Relaxed point defects in Sc2O3 (C2/m)

Each is one defect in a periodic cell, named by the atoms that it adds and removes. Nearby atoms may have rearranged, and its site needn't be the most stable one. Unless it was free, the lattice is the bulk crystal's, which may come from another functional.

Mn in place of one Sc atom (MnO90Sc59, charge +1, atomic moments summing to 2.9 μB), relaxed in r2SCAN:
150
Lattice="-5.1518 7.9803 -7.8576 -5.1518 -7.9803 -7.8576 -13.2444 0 0.0017" pbc="T T T"
O -19.154 0.002 -15.28
Sc -21.172 0.002 -14.576
Mn -17.505 0.002 -14.346
O -15.762 0.001 -13.561
O -9.046 -1.604 -13.509
O -9.047 1.607 -13.509
O -17.903 -1.386 -13.155
O -17.903 1.39 -13.155
O -11.241 0.002 -13.012
O -13.673 -1.567 -12.736
O -20.346 0.001 -12.668
O -13.673 1.569 -12.736
Sc -9.229 -3.186 -11.891
Sc -15.838 -1.589 -11.892
Sc -9.225 0.002 -11.871
Sc -15.837 1.593 -11.893
Sc -9.23 3.189 -11.89
Sc -12.876 -3.178 -11.677
Sc -19.505 -1.574 -11.672
Sc -12.849 0.001 -11.661
Sc -19.506 1.576 -11.672
Sc -12.876 3.18 -11.677
O -8.453 -4.779 -10.827
O -15.072 -3.179 -10.82
O -8.444 -1.606 -10.814
O -15.093 0.001 -10.826
O -8.444 1.609 -10.815
O -15.073 3.181 -10.82
O -8.454 4.782 -10.826
O -17.5 -1.616 -10.612
O -17.5 1.617 -10.612
O -17.456 -4.797 -10.529
O -10.844 -3.179 -10.538
O -10.84 0.001 -10.518
O -10.846 3.18 -10.538
O -17.456 4.799 -10.529
O -13.037 -1.59 -10.051
O -13.038 1.593 -10.051
O -13.032 -4.794 -10.033
O -19.661 -3.201 -10.039
O -19.656 0.001 -10.037
O -19.661 3.203 -10.039
O -13.032 4.798 -10.032
Sc -17.703 -6.391 -9.285
Sc -11.087 -4.75 -9.316
Sc -17.716 -3.195 -9.305
Sc -11.1 -1.585 -9.277
Sc -17.706 0.001 -9.334
Sc -11.101 1.587 -9.277
Sc -17.716 3.197 -9.305
Sc -11.087 4.752 -9.316
Sc -17.703 6.393 -9.285
Sc -14.091 -6.397 -8.905
Sc -7.497 -4.79 -8.927
Sc -14.112 -3.192 -8.921
Sc -7.489 -1.601 -8.912
Sc -14.114 0.001 -8.917
Sc -7.489 1.603 -8.913
Sc -14.112 3.194 -8.921
Sc -7.497 4.792 -8.927
Sc -14.09 6.4 -8.904
O -16.011 -6.437 -8.114
O -9.445 -4.796 -8.122
O -16.046 -3.196 -8.132
O -9.429 -1.599 -8.114
O -16.054 0.002 -8.142
O -9.429 1.602 -8.114
O -16.046 3.198 -8.133
O -9.445 4.798 -8.121
O -16.011 6.44 -8.114
O -5.18 -7.979 -7.855
O -18.393 -1.595 -7.87
O -18.393 1.597 -7.871
O -11.78 -6.493 -7.779
O -18.371 -4.794 -7.843
O -11.784 -3.216 -7.842
O -11.785 0.002 -7.842
O -11.783 3.218 -7.843
O -18.37 4.797 -7.843
O -11.782 6.495 -7.78
O -7.508 -6.373 -7.568
O -14.125 -4.795 -7.583
O -7.514 -3.202 -7.566
O -14.13 -1.595 -7.572
O -7.511 0.001 -7.566
O -14.13 1.598 -7.572
O -7.514 3.205 -7.566
O -14.125 4.797 -7.583
O -7.508 6.375 -7.568
Sc -9.444 -6.382 -6.79
Sc -16.065 -4.797 -6.784
Sc -9.457 -3.194 -6.772
Sc -16.065 -1.597 -6.78
Sc -9.444 0.002 -6.765
Sc -16.065 1.6 -6.78
Sc -9.457 3.197 -6.772
Sc -16.065 4.8 -6.785
Sc -9.444 6.385 -6.79
Sc -5.833 -6.387 -6.408
Sc -12.496 -4.828 -6.383
Sc -5.834 -3.197 -6.408
Sc -12.474 -1.605 -6.385
Sc -5.832 0.002 -6.413
Sc -12.474 1.609 -6.385
Sc -5.834 3.201 -6.408
Sc -12.496 4.833 -6.384
Sc -5.833 6.391 -6.408
O -3.889 -3.204 -5.653
O -3.891 0.001 -5.659
O -3.889 3.207 -5.654
O -10.557 -4.822 -5.64
O -10.529 -1.603 -5.643
O -10.528 1.605 -5.643
O -10.557 4.824 -5.64
O -6.107 -4.791 -5.165
O -12.714 -3.223 -5.158
O -6.092 -1.597 -5.168
O -12.716 0.002 -5.159
O -6.092 1.602 -5.168
O -12.713 3.228 -5.158
O -6.107 4.795 -5.164
O -15.055 -4.806 -4.898
O -8.502 -3.203 -4.869
O -15.1 -1.6 -4.878
O -8.489 0.001 -4.862
O -15.1 1.602 -4.877
O -8.502 3.206 -4.87
O -15.054 4.808 -4.899
Sc -10.694 -3.19 -4.018
Sc -4.071 -1.596 -4.029
Sc -10.691 0.002 -4.015
Sc -4.071 1.6 -4.029
Sc -10.694 3.193 -4.018
Sc -14.329 -3.193 -3.806
Sc -7.714 -1.602 -3.812
Sc -14.329 0.001 -3.811
Sc -7.714 1.605 -3.811
Sc -14.329 3.195 -3.807
O -3.303 0.002 -2.962
O -9.912 -1.596 -2.949
O -9.913 1.599 -2.949
O -5.696 -1.606 -2.668
O -12.307 0.001 -2.673
O -5.696 1.608 -2.668
O -14.5 -1.598 -2.185
O -7.887 0.002 -2.155
O -14.5 1.6 -2.185
Sc -5.92 0.001 -1.444
Sc -2.32 0.001 -1.06
O -4.258 0.001 -0.268

F in place of one O atom (FO89Sc60, charge +1), relaxed in r2SCAN:
150
Lattice="-5.1518 7.9803 -7.8576 -5.1518 -7.9803 -7.8576 -13.2444 0 0.0017" pbc="T T T"
O -10.305 0 -15.674
O -19.277 0 -15.45
Sc -21.213 0 -14.678
Sc -17.608 0.001 -14.287
O -9.038 -1.593 -13.527
O -15.671 0 -13.527
O -9.039 1.593 -13.527
O -17.869 -1.589 -13.037
O -17.869 1.59 -13.037
O -11.209 0.001 -12.888
O -13.65 -1.616 -12.776
O -13.65 1.616 -12.776
O -20.274 0 -12.738
Sc -9.093 0.001 -11.951
Sc -9.213 -3.194 -11.884
Sc -15.875 -1.607 -11.91
Sc -15.874 1.608 -11.91
Sc -9.212 3.195 -11.884
Sc -12.848 -3.189 -11.675
Sc -19.471 -1.604 -11.669
Sc -13.006 0 -11.746
Sc -19.47 1.603 -11.669
Sc -12.848 3.188 -11.675
O -15.077 0 -10.857
O -8.447 -4.791 -10.827
O -15.061 -3.178 -10.831
O -8.434 -1.589 -10.837
O -8.435 1.59 -10.836
O -15.06 3.178 -10.831
O -8.446 4.792 -10.827
O -17.458 -4.792 -10.534
O -10.823 -3.175 -10.518
O -17.467 -1.601 -10.547
O -17.467 1.6 -10.546
O -10.823 3.175 -10.518
O -17.458 4.791 -10.534
F -10.667 -0.001 -10.406
O -13.023 -4.776 -10.059
O -19.657 -3.195 -10.05
O -12.988 -1.543 -10.098
O -19.653 0.001 -10.054
O -12.988 1.543 -10.098
O -13.023 4.777 -10.059
O -19.656 3.194 -10.05
Sc -17.724 -6.381 -9.286
Sc -11.078 -4.808 -9.315
Sc -17.718 -3.194 -9.296
Sc -17.715 0 -9.3
Sc -17.717 3.193 -9.295
Sc -11.078 4.808 -9.315
Sc -17.723 6.38 -9.286
Sc -11.128 -1.681 -9.195
Sc -11.127 1.68 -9.196
Sc -14.108 -6.381 -8.941
Sc -7.484 -4.79 -8.92
Sc -14.124 -3.198 -8.938
Sc -7.482 -1.596 -8.925
Sc -14.104 0 -8.942
Sc -7.482 1.596 -8.926
Sc -14.124 3.197 -8.937
Sc -7.483 4.79 -8.92
Sc -14.109 6.381 -8.941
O -16.04 -6.379 -8.142
O -9.421 -4.779 -8.134
O -16.045 -3.191 -8.135
O -9.417 -1.601 -8.128
O -16.038 0 -8.143
O -9.417 1.601 -8.128
O -16.045 3.192 -8.134
O -9.421 4.779 -8.134
O -16.039 6.38 -8.142
O -11.764 -6.379 -7.865
O -11.785 -3.177 -7.865
O -18.398 -1.597 -7.861
O -11.77 0 -7.851
O -18.395 1.597 -7.86
O -11.786 3.178 -7.865
O -11.764 6.379 -7.864
O -5.154 -4.794 -7.842
O -5.155 4.794 -7.842
O -7.502 -6.39 -7.565
O -14.127 -4.783 -7.59
O -7.497 -3.192 -7.574
O -14.116 -1.596 -7.603
O -7.507 0 -7.58
O -14.117 1.596 -7.603
O -7.497 3.192 -7.573
O -14.127 4.783 -7.59
O -7.502 6.39 -7.564
Sc -9.457 -6.38 -6.806
Sc -16.062 -4.787 -6.78
Sc -9.421 -3.195 -6.764
Sc -16.056 -1.594 -6.787
Sc -9.445 0 -6.778
Sc -16.057 1.595 -6.788
Sc -9.421 3.196 -6.764
Sc -16.062 4.788 -6.78
Sc -9.457 6.38 -6.805
Sc -5.843 -6.395 -6.373
Sc -12.468 -4.791 -6.412
Sc -5.829 -3.193 -6.408
Sc -12.492 -1.593 -6.367
Sc -5.834 0.001 -6.418
Sc -12.491 1.594 -6.368
Sc -5.829 3.194 -6.408
Sc -12.469 4.792 -6.411
Sc -5.843 6.396 -6.373
O -10.529 -4.78 -5.664
O -3.886 -3.19 -5.66
O -10.529 -1.603 -5.658
O -3.886 -0.001 -5.667
O -10.529 1.603 -5.658
O -3.886 3.19 -5.659
O -10.529 4.78 -5.664
O -6.077 -4.786 -5.151
O -12.716 -3.204 -5.162
O -6.088 -1.594 -5.176
O -6.088 1.595 -5.176
O -12.715 3.204 -5.163
O -6.077 4.787 -5.151
O -12.709 0.001 -5.142
O -15.1 -4.79 -4.882
O -8.475 -3.199 -4.881
O -15.08 -1.596 -4.895
O -8.487 0 -4.888
O -15.082 1.595 -4.895
O -8.475 3.199 -4.881
O -15.099 4.789 -4.882
Sc -10.694 -3.193 -4.029
Sc -4.064 -1.595 -4.044
Sc -10.69 0.001 -4.024
Sc -4.064 1.596 -4.045
Sc -10.694 3.194 -4.029
Sc -14.331 -3.194 -3.812
Sc -7.703 -1.595 -3.828
Sc -14.335 0 -3.801
Sc -7.703 1.595 -3.829
Sc -14.331 3.193 -3.813
O -9.907 -1.6 -2.975
O -3.287 0 -2.981
O -9.906 1.601 -2.976
O -5.683 -1.595 -2.697
O -12.306 -0.001 -2.662
O -5.683 1.594 -2.697
O -14.509 -1.595 -2.187
O -7.878 0 -2.202
O -14.509 1.595 -2.187
Sc -5.936 -0.001 -1.462
Sc -2.339 0 -1.067
O -4.273 0 -0.291

N in place of one O atom (NO44Sc30, charge +1), loosely relaxed in r2SCAN:
75
Lattice="5.1518 1.5961 7.8576 1.4704 6.3842 -7.8585 -6.6222 7.9803 0.0008" pbc="T T T"
Sc -2.827 11.187 -6.802
Sc 0.791 7.994 -6.354
O -3.922 12.787 -5.655
O 0.496 6.36 -5.157
O 0.54 9.616 -5.151
O -1.897 7.985 -4.89
O -1.864 11.149 -4.939
Sc 2.514 6.27 -4.065
Sc -4.104 11.12 -4.054
Sc -1.098 12.753 -3.875
Sc -1.122 6.397 -3.836
Sc -1.116 9.572 -3.844
O -3.318 9.568 -2.974
O -3.306 12.669 -3.021
O 0.901 3.206 -2.693
O 1.016 6.423 -2.665
O 3.921 7.218 -2.691
O 1.084 9.505 -2.667
N -1.45 14.463 -2.334
O -1.267 4.815 -2.216
O -1.253 7.981 -2.234
O -1.232 11.121 -2.236
Sc 0.676 4.817 -1.457
Sc 0.71 11.164 -1.517
Sc 0.657 1.643 -1.438
Sc 0.649 7.984 -1.386
Sc -2.392 6.399 -1.129
Sc -2.344 9.581 -1.104
Sc -2.384 12.763 -1.094
Sc 4.431 8.04 -0.853
O 2.334 4.786 -0.283
O -4.338 6.415 -0.305
O 2.391 8.03 -0.292
O 2.322 11.204 -0.292
O -4.31 9.567 -0.241
O 0.033 3.196 0.032
O 0.029 6.39 0.017
O 6.503 8.007 0.002
O -0.016 9.59 -0.03
O -0.067 12.8 -0.041
O -2.377 4.831 0.236
O -2.355 7.974 0.202
O 4.235 6.351 0.319
O -2.378 11.164 0.262
O 4.267 9.691 0.366
Sc 2.329 3.202 1.05
Sc 2.283 6.413 1.047
Sc -4.251 7.978 1.078
Sc 2.304 9.606 1.067
Sc -0.711 4.797 1.401
Sc -0.663 11.183 1.367
Sc 5.892 6.354 1.468
Sc -0.771 7.981 1.482
O 1.228 4.78 2.192
O 1.211 7.999 2.175
O 1.25 11.204 2.17
O 1.24 1.56 2.362
O -0.912 6.354 2.68
O -0.895 9.628 2.661
O -0.983 12.734 2.673
O -3.172 7.967 2.824
O 3.193 3.184 3.028
O 3.239 6.395 2.963
Sc 1.044 3.316 3.701
Sc 1.041 6.436 3.798
Sc 1.061 9.589 3.798
Sc 4.024 4.809 4.029
Sc -2.442 9.597 4.007
O 1.796 4.839 4.88
O 1.828 8 4.861
O -0.613 6.449 5.165
O -0.55 9.612 5.178
O 3.834 3.222 5.682
Sc -0.868 8.017 6.428
Sc 2.772 4.813 6.769

N in place of one O atom (NO44Sc30, charge +3), loosely relaxed in r2SCAN:
75
Lattice="5.1518 1.5961 7.8576 1.4704 6.3842 -7.8585 -6.6222 7.9803 0.0008" pbc="T T T"
Sc -2.737 11.225 -6.857
Sc 0.725 7.933 -6.375
O -3.862 12.74 -5.707
O 0.521 9.519 -5.148
O 0.58 6.391 -4.968
O -1.846 8.011 -4.972
O -1.769 11.212 -4.928
Sc 2.617 6.385 -4.205
Sc -3.946 11.117 -4.187
Sc -1.27 6.373 -3.937
Sc -1.085 9.558 -3.807
Sc -1.007 12.811 -3.806
O -3.166 9.534 -3.018
N 1.744 4.687 -2.928
O 2.727 7.861 -2.799
O -3.432 12.715 -2.781
O 0.851 9.783 -2.713
O 1.304 3.36 -2.529
O -1.149 4.799 -2.307
O -1.021 7.816 -2.348
O -1.313 11.304 -2.175
O -1.339 14.453 -2.226
Sc 0.815 8.18 -1.508
Sc 0.649 1.598 -1.37
Sc 0.636 11.304 -1.425
Sc -2.295 6.425 -1.15
Sc 0.539 4.773 -1.124
Sc 4.189 7.989 -1.098
Sc -2.348 9.674 -1.067
Sc -2.278 12.818 -0.919
O -4.253 6.406 -0.339
O -4.261 9.618 -0.294
O 2.349 11.234 -0.307
O 2.366 4.813 -0.213
O 2.335 8.029 -0.214
O 0.019 9.611 -0.067
O 0.06 0.06 0.032
O -0.024 3.168 0.033
O 0.068 6.458 -0.043
O -0.107 12.843 0.012
O -2.285 4.831 0.184
O -2.323 8.016 0.187
O 4.273 9.602 0.22
O 4.281 6.49 0.328
O -2.358 11.184 0.347
Sc -4.267 7.999 0.995
Sc 2.304 3.194 1.11
Sc 2.269 6.418 1.058
Sc 2.339 9.635 1.058
Sc -0.639 8.005 1.361
Sc -0.667 11.194 1.457
Sc -0.824 4.773 1.592
Sc 5.9 6.369 1.565
O 1.223 1.567 2.192
O 1.148 4.777 2.216
O 1.244 8.015 2.214
O 1.281 11.223 2.165
O -0.953 6.462 2.677
O -0.916 9.579 2.655
O -0.947 12.722 2.787
O 3.227 6.34 2.894
O 3.191 3.122 3.014
O -3.399 8.002 3.015
Sc 0.987 3.186 3.816
Sc 1.013 6.396 3.803
Sc 1.071 9.578 3.807
Sc 3.899 4.784 3.974
Sc -2.429 9.596 4.005
O 1.89 7.992 4.837
O 1.843 4.806 4.862
O -0.571 6.497 5.175
O -0.515 9.64 5.184
O 3.894 3.197 5.597
Sc -0.843 8.066 6.456
Sc 2.792 4.798 6.742

N in place of one O atom (NO44Sc30, atomic moments summing to 0.8 μB), loosely relaxed in r2SCAN:
75
Lattice="5.1518 1.5961 7.8576 1.4704 6.3842 -7.8585 -6.6222 7.9803 0.0008" pbc="T T T"
Sc -2.82 11.172 -6.785
Sc 0.777 7.986 -6.414
O -3.904 12.768 -5.672
O 0.527 6.387 -5.176
O 0.529 9.579 -5.174
O -1.867 7.981 -4.888
O -1.875 11.157 -4.895
Sc 2.547 6.385 -4.045
Sc -4.066 11.173 -4.041
Sc -1.089 6.387 -3.823
Sc -1.091 9.574 -3.824
Sc -1.066 12.754 -3.84
O 3.33 7.966 -2.97
O -3.305 9.573 -2.977
O -3.293 12.781 -2.971
O 0.941 3.199 -2.687
O 0.932 6.385 -2.69
O 0.944 9.575 -2.689
N -1.329 14.363 -2.263
O -1.261 4.791 -2.198
O -1.26 7.979 -2.201
O -1.263 11.15 -2.201
Sc -5.945 9.585 -1.453
Sc 0.678 11.169 -1.456
Sc 0.684 4.793 -1.447
Sc 0.685 7.98 -1.45
Sc -2.336 6.384 -1.085
Sc 4.278 8.002 -1.058
Sc -2.344 9.568 -1.081
Sc -2.345 12.746 -1.059
O 2.342 4.783 -0.27
O -4.285 6.384 -0.3
O 2.342 7.987 -0.271
O -4.283 9.569 -0.28
O 2.341 11.181 -0.281
O -0.014 3.193 -0.004
O -0.009 6.386 -0.007
O 6.589 7.971 -0.018
O -0.007 9.576 -0.006
O -0.036 12.781 -0.02
O -2.362 4.8 0.276
O 4.249 6.384 0.292
O -2.361 7.971 0.269
O 4.258 9.599 0.288
O -2.364 11.148 0.288
Sc 2.324 3.187 1.073
Sc 2.326 6.386 1.077
Sc -4.289 7.979 1.073
Sc 2.323 9.583 1.073
Sc -0.684 4.785 1.436
Sc -0.689 7.98 1.437
Sc -0.689 11.172 1.438
Sc 5.915 6.382 1.453
O 1.25 1.589 2.193
O 1.25 4.786 2.2
O 1.251 7.983 2.195
O 1.251 11.183 2.189
O -0.927 6.381 2.678
O -0.927 9.579 2.679
O -0.941 12.762 2.687
O -3.325 7.979 2.948
O 3.276 3.208 2.966
O 3.29 6.386 2.973
Sc 1.088 3.192 3.816
Sc 1.078 6.388 3.817
Sc 1.076 9.576 3.816
Sc 4.06 4.79 4.039
Sc -2.536 9.59 4.019
O 1.846 4.793 4.884
O 1.862 7.983 4.875
O -0.539 6.394 5.175
O -0.54 9.573 5.175
O 3.888 3.214 5.657
Sc -0.79 7.983 6.435
Sc 2.811 4.797 6.781

N in place of one O atom (NO44Sc30, charge +2, atomic moments summing to 0.7 μB), loosely relaxed in r2SCAN:
75
Lattice="5.1518 1.5961 7.8576 1.4704 6.3842 -7.8585 -6.6222 7.9803 0.0008" pbc="T T T"
O 1.484 6.387 -7.75
Sc -2.788 11.159 -6.768
Sc 0.858 8.059 -6.478
O -3.87 12.79 -5.646
O 0.545 9.556 -5.179
O -1.89 7.986 -4.896
O -1.828 11.168 -4.882
O 0.675 6.396 -4.61
Sc 2.875 6.384 -4.068
Sc -4.053 11.188 -4.035
Sc -1.388 6.383 -3.775
Sc -1.077 9.564 -3.83
Sc -1.03 12.742 -3.8
N 0.811 6.368 -3.232
O 3.388 7.995 -2.966
O -3.342 9.583 -2.961
O -3.231 12.758 -2.962
O 0.939 3.235 -2.687
O 0.94 9.545 -2.698
O -1.291 4.778 -2.183
O -1.288 7.979 -2.201
O -1.237 11.153 -2.193
O -1.237 14.373 -2.171
Sc -5.883 9.59 -1.486
Sc 0.706 11.153 -1.464
Sc 0.631 4.742 -1.408
Sc 0.628 8.042 -1.409
Sc 4.309 7.979 -1.053
Sc -2.352 9.588 -1.091
Sc -2.31 12.781 -1.062
Sc -2.339 6.379 -1.024
O 2.348 4.805 -0.319
O -4.265 6.375 -0.265
O 2.345 7.963 -0.327
O -4.268 9.593 -0.27
O 2.348 11.166 -0.274
O -0.017 6.38 -0.101
O 0.015 3.188 0.005
O 0.021 9.544 -0.024
O -0.005 12.801 0.025
O -2.343 4.77 0.284
O 4.288 6.4 0.324
O -2.344 7.989 0.275
O 4.284 9.559 0.315
O -2.335 11.183 0.271
Sc -4.272 7.986 1.035
Sc 2.379 3.21 1.08
Sc 2.339 6.385 1.054
Sc 2.328 9.565 1.057
Sc -0.619 14.284 1.403
Sc -0.698 4.783 1.467
Sc -0.697 7.989 1.464
Sc -0.684 11.18 1.453
O 1.287 1.586 2.199
O 1.26 4.782 2.174
O 1.26 7.968 2.173
O 1.259 11.182 2.192
O -0.908 6.376 2.677
O -0.906 9.587 2.685
O -0.924 12.778 2.692
O 3.325 3.197 2.974
O 3.278 6.375 2.96
O -3.248 7.982 2.971
Sc 1.104 3.175 3.817
Sc 1.05 6.353 3.792
Sc 1.05 9.602 3.797
Sc 4.068 4.797 4.035
Sc -2.503 9.602 4.064
O 1.84 4.776 4.879
O 1.795 7.974 4.891
O -0.544 6.37 5.169
O -0.546 9.578 5.177
O 3.925 3.206 5.685
Sc -0.752 7.969 6.391
Sc 2.789 4.774 6.771

N in place of one O atom (NO89Sc60, charge -1), relaxed in r2SCAN:
150
Lattice="-5.1518 7.9803 -7.8576 -5.1518 -7.9803 -7.8576 -13.2444 0 0.0017" pbc="T T T"
O -19.294 0 -15.447
Sc -21.295 0.001 -14.691
Sc -17.631 0.001 -14.272
O -9.037 -1.619 -13.505
O -15.682 0 -13.515
O -9.038 1.619 -13.504
O -17.869 -1.595 -13.031
O -11.239 0 -12.998
O -17.87 1.597 -13.031
O -13.645 -1.593 -12.735
O -20.269 0 -12.742
O -13.645 1.593 -12.735
Sc -9.232 -3.19 -11.902
Sc -15.847 -1.595 -11.894
Sc -9.214 0.001 -11.895
Sc -15.847 1.596 -11.894
Sc -9.232 3.191 -11.902
Sc -12.848 -3.191 -11.688
Sc -19.49 -1.593 -11.683
Sc -12.856 0 -11.676
Sc -19.49 1.593 -11.683
Sc -12.848 3.191 -11.688
O -8.456 -4.781 -10.83
O -15.069 -3.19 -10.827
O -8.45 -1.597 -10.824
O -15.076 0.001 -10.823
O -8.45 1.598 -10.824
O -15.069 3.191 -10.828
O -8.456 4.782 -10.83
O -17.462 -4.779 -10.55
O -17.462 4.778 -10.551
O -10.837 -3.188 -10.536
O -17.462 -1.596 -10.544
O -10.826 0 -10.526
O -17.462 1.595 -10.544
O -10.837 3.187 -10.536
O -13.029 -4.784 -10.056
O -13.031 -1.592 -10.054
O -19.658 0 -10.051
O -13.031 1.593 -10.054
O -13.029 4.785 -10.057
O -19.659 -3.188 -10.049
O -19.659 3.189 -10.05
Sc -17.73 -6.419 -9.274
Sc -11.089 -4.786 -9.305
Sc -17.714 -3.204 -9.302
Sc -11.087 -1.594 -9.298
Sc -17.714 0 -9.302
Sc -11.087 1.594 -9.298
Sc -17.714 3.204 -9.301
Sc -11.09 4.786 -9.305
Sc -17.729 6.419 -9.275
Sc -14.105 -6.382 -8.928
Sc -7.495 -4.784 -8.932
Sc -14.109 -3.19 -8.936
Sc -7.485 -1.598 -8.932
Sc -14.114 0 -8.932
Sc -7.484 1.598 -8.931
Sc -14.109 3.19 -8.936
Sc -7.495 4.784 -8.932
Sc -14.105 6.382 -8.928
O -16.026 -6.35 -8.146
O -9.433 -4.776 -8.132
O -16.04 -3.186 -8.135
O -9.421 -1.593 -8.129
O -16.045 0 -8.132
O -9.421 1.594 -8.128
O -16.04 3.186 -8.136
O -9.433 4.777 -8.132
O -16.026 6.351 -8.146
O -11.774 -6.385 -7.856
O -5.152 -4.764 -7.857
O -11.774 -3.189 -7.856
O -5.152 -1.589 -7.857
O -11.774 0 -7.856
O -5.152 1.589 -7.857
O -11.774 3.189 -7.856
O -5.152 4.765 -7.857
O -11.774 6.386 -7.856
O -7.522 -6.35 -7.566
O -14.115 -4.777 -7.58
O -7.508 -3.186 -7.577
O -14.127 -1.593 -7.584
O -7.503 0 -7.581
O -14.127 1.594 -7.584
O -7.508 3.187 -7.577
O -14.115 4.777 -7.58
O -7.522 6.35 -7.566
Sc -9.443 -6.382 -6.785
Sc -16.053 -4.784 -6.78
Sc -9.439 -3.189 -6.777
Sc -16.064 -1.597 -6.781
Sc -9.434 0 -6.78
Sc -16.064 1.599 -6.781
Sc -9.439 3.19 -6.777
Sc -16.053 4.785 -6.78
Sc -9.443 6.383 -6.785
Sc -5.819 -6.418 -6.438
Sc -12.459 -4.785 -6.408
Sc -5.834 -3.203 -6.411
Sc -12.461 -1.593 -6.414
Sc -5.834 0.001 -6.41
Sc -12.461 1.594 -6.414
Sc -5.834 3.204 -6.411
Sc -12.459 4.786 -6.408
Sc -5.818 6.419 -6.439
O -10.519 -4.784 -5.656
O -3.889 -3.188 -5.663
O -10.517 -1.592 -5.658
O -3.89 0 -5.661
O -10.517 1.592 -5.658
O -3.889 3.189 -5.663
O -10.519 4.784 -5.656
O -6.086 -4.778 -5.162
O -12.711 -3.187 -5.176
O -6.086 -1.595 -5.169
O -12.722 0.001 -5.186
O -6.086 1.596 -5.169
O -12.711 3.188 -5.176
O -6.086 4.78 -5.162
O -15.092 -4.781 -4.883
O -8.479 -3.191 -4.885
O -15.098 -1.598 -4.889
O -8.472 0 -4.89
O -15.098 1.598 -4.888
O -8.479 3.191 -4.885
O -15.092 4.781 -4.883
Sc -10.7 -3.19 -4.024
Sc -4.057 -1.592 -4.029
Sc -10.693 0.001 -4.036
Sc -4.057 1.594 -4.03
Sc -10.7 3.192 -4.024
Sc -14.316 -3.19 -3.811
Sc -7.701 -1.596 -3.819
Sc -14.335 0 -3.817
Sc -7.701 1.595 -3.819
Sc -14.316 3.19 -3.811
O -9.903 -1.592 -2.977
O -3.278 0.001 -2.971
O -9.903 1.593 -2.978
O -5.679 -1.597 -2.681
O -12.309 0 -2.714
O -5.679 1.596 -2.681
O -14.51 -1.619 -2.208
O -7.866 0 -2.197
O -14.511 1.62 -2.208
Sc -5.918 0 -1.44
Sc -2.252 0 -1.02
O -4.254 0 -0.266
N -0.001 0 0

Sn in place of one Sc atom (O45Sc29Sn, charge +1), loosely relaxed in r2SCAN:
75
Lattice="5.1518 1.5961 7.8576 1.4704 6.3842 -7.8585 -6.6222 7.9803 0.0008" pbc="T T T"
Sc -2.822 11.176 -6.789
Sc 0.791 7.973 -6.414
O -3.893 12.763 -5.664
O 0.532 6.383 -5.173
O 0.525 9.568 -5.169
O -1.872 7.97 -4.878
O -1.854 11.168 -4.89
Sc 2.551 6.379 -4.037
Sc -4.074 11.173 -4.045
Sc -1.072 6.383 -3.818
Sc -1.089 9.573 -3.821
Sc -1.114 12.775 -3.822
O 3.31 7.982 -2.96
O -3.294 9.579 -2.97
O -3.289 12.76 -2.973
O 0.936 3.192 -2.684
O 0.937 6.369 -2.689
O 0.936 9.593 -2.695
O -1.258 4.795 -2.187
O -1.25 7.98 -2.178
O -1.26 11.163 -2.188
O -1.259 14.366 -2.197
Sc 0.733 7.983 -1.495
Sc 0.69 11.192 -1.46
Sc 0.689 4.774 -1.448
Sc -5.939 9.57 -1.448
Sc -2.339 6.374 -1.091
Sc 4.291 7.981 -1.066
Sc -2.345 9.586 -1.092
Sc -2.335 12.767 -1.073
O 2.35 4.789 -0.272
O -4.262 6.4 -0.28
O 2.356 7.978 -0.261
O -4.263 9.558 -0.278
O 2.349 11.169 -0.275
O 0.004 3.201 0.005
O -0.005 6.429 0.014
O 0.003 9.529 0.014
O 0.007 12.759 0.002
O 0.001 15.958 0
O -2.354 4.796 0.276
O 4.276 6.377 0.277
O -2.327 7.98 0.331
O 4.274 9.583 0.279
O -2.353 11.164 0.274
Sc 2.33 3.183 1.07
Sc 2.364 6.37 1.077
Sc -4.309 7.979 1.091
Sc 2.359 9.589 1.074
Sc 5.943 6.389 1.444
Sn -0.634 7.98 1.384
Sc -0.695 11.203 1.45
Sc -0.7 4.755 1.458
O 1.257 1.599 2.197
O 1.243 4.797 2.204
O 1.234 7.979 2.186
O 1.243 11.165 2.203
O -0.967 6.435 2.645
O -0.965 9.527 2.644
O -0.946 12.77 2.687
O 3.29 3.197 2.971
O 3.282 6.392 2.98
O -3.368 7.983 2.99
Sc 1.085 3.194 3.815
Sc 1.1 6.375 3.838
Sc 1.096 9.586 3.836
Sc 4.066 4.788 4.043
Sc -2.579 9.574 4.038
O 1.859 4.789 4.892
O 1.857 7.98 4.885
O -0.543 6.383 5.152
O -0.54 9.582 5.15
O 3.891 3.192 5.662
Sc -0.781 7.989 6.401
Sc 2.819 4.789 6.786
